Relaxed structures: TaNbCo

Films of TaNbCo with (110) faces were cut to different thicknesses. Each has the bulk's composition, and bare surfaces. Indices refer to the conventional cell of the ordered crystal (Fmmm). On the tetragonal axes of the simpler crystal in which Nb and Ta aren't told apart, (110) is of the type {112}. The in-plane lattice was held at the bulk's, and all atoms relaxed.

TaNbCo (Fmmm), relaxed in PBEsol:
{"group": "Fmmm", "cell": {"a": 4.933, "b": 8.49, "c": 8.636}, "sites": [["Co", "8f", 0.25, 0.25, 0.25], ["Nb", "8h", 0, 0.1598, 0.5], ["Ta", "8i", 0, 0, 0.1608]]}

The (110) surface of TaNbCo (Fmmm), 4.3 Å film, relaxed in r2SCAN:
12
Lattice="4.9173 0 0 0 8.7157 0 0 0 16.4956" pbc="T T F"
Nb 2.724 0 6.77
Co 1.242 1.892 7.221
Ta 3.746 2.848 7.233
Ta 3.746 5.868 7.233
Co 1.242 6.824 7.221
Nb 1.285 4.358 8.132
Nb 4.827 0 8.363
Ta 2.365 1.51 9.263
Co 4.869 2.466 9.275
Co 4.869 6.25 9.275
Ta 2.365 7.206 9.263
Nb 3.387 4.358 9.726

The (110) surface of TaNbCo (Fmmm), 4.3 Å film, relaxed in PBEsol:
12
Lattice="4.9097 0 0 0 8.6357 0 0 0 16.4956" pbc="T T F"
Nb 2.707 0 6.801
Co 1.211 1.88 7.222
Ta 3.712 2.832 7.235
Ta 3.712 5.804 7.235
Co 1.211 6.756 7.222
Nb 1.282 4.318 8.123
Nb 4.82 0 8.373
Ta 2.39 1.486 9.26
Co 4.891 2.438 9.274
Co 4.891 6.197 9.274
Ta 2.39 7.15 9.26
Nb 3.395 4.318 9.694

The (110) surface of TaNbCo (Fmmm), 6.4 Å film, relaxed in r2SCAN:
18
Lattice="4.9173 0 0 0 8.7157 0 0 0 18.6283" pbc="T T F"
Nb 2.471 0 6.674
Co 1.296 2.105 7.168
Co 1.296 6.611 7.168
Ta 3.771 2.914 7.27
Ta 3.771 5.802 7.27
Nb 4.844 0 7.926
Nb 1.313 4.358 8.49
Ta 2.435 1.426 9.314
Co 4.894 2.246 9.314
Co 4.894 6.469 9.314
Ta 2.435 7.29 9.314
Nb 3.557 4.358 10.138
Nb 0.026 0 10.702
Ta 1.099 2.914 11.358
Ta 1.099 5.802 11.358
Co 3.575 2.105 11.46
Co 3.575 6.611 11.46
Nb 2.4 0 11.954

The (110) surface of TaNbCo (Fmmm), 6.4 Å film, relaxed in PBEsol:
18
Lattice="4.9097 0 0 0 8.6357 0 0 0 18.6283" pbc="T T F"
Nb 2.461 0 6.718
Co 1.269 2.1 7.18
Co 1.269 6.535 7.18
Ta 3.738 2.897 7.285
Ta 3.738 5.739 7.285
Nb 4.828 0 7.935
Nb 1.303 4.318 8.499
Ta 2.431 1.411 9.314
Co 4.886 2.222 9.314
Co 4.886 6.413 9.314
Ta 2.431 7.224 9.314
Nb 3.56 4.318 10.129
Nb 0.035 0 10.693
Ta 1.125 2.897 11.343
Ta 1.125 5.739 11.343
Co 3.594 2.1 11.449
Co 3.594 6.535 11.449
Nb 2.402 0 11.91

The (110) surface of TaNbCo (Fmmm), 8.5 Å film, relaxed in r2SCAN:
24
Lattice="4.9173 0 0 0 8.7157 0 0 0 20.761" pbc="T T F"
Nb 2.451 0 6.675
Co 1.268 2.056 7.167
Ta 3.752 2.905 7.248
Ta 3.752 5.81 7.248
Co 1.268 6.66 7.167
Nb 4.825 0 7.992
Nb 1.27 4.358 8.435
Ta 2.434 1.418 9.321
Co 4.891 2.198 9.305
Co 4.891 6.518 9.305
Ta 2.434 7.298 9.321
Nb 3.588 4.358 9.903
Nb 0.042 0 10.858
Ta 1.195 2.94 11.44
Ta 1.195 5.776 11.44
Co 3.655 2.16 11.456
Co 3.655 6.556 11.456
Nb 2.359 0 12.326
Nb 3.722 4.358 12.769
Ta 4.794 1.453 13.513
Ta 4.794 7.263 13.513
Co 2.362 2.302 13.594
Co 2.362 6.414 13.594
Nb 1.178 4.358 14.086

The (110) surface of TaNbCo (Fmmm), 8.5 Å film, relaxed in PBEsol:
24
Lattice="4.9097 0 0 0 8.6357 0 0 0 20.761" pbc="T T F"
Nb 2.414 0 6.733
Co 1.234 2.064 7.179
Co 1.234 6.571 7.179
Ta 3.703 2.888 7.273
Ta 3.703 5.748 7.273
Nb 4.797 0 8.008
Nb 1.261 4.318 8.461
Ta 2.421 1.401 9.329
Co 4.879 2.177 9.313
Co 4.879 6.459 9.313
Ta 2.421 7.235 9.329
Nb 3.586 4.318 9.91
Nb 0.038 0 10.851
Co 3.654 2.141 11.448
Ta 1.203 2.917 11.432
Ta 1.203 5.719 11.432
Co 3.654 6.495 11.448
Nb 2.363 0 12.3
Nb 3.737 4.318 12.753
Ta 4.831 1.43 13.488
Ta 4.831 7.206 13.488
Co 2.39 2.253 13.582
Co 2.39 6.382 13.582
Nb 1.209 4.318 14.028
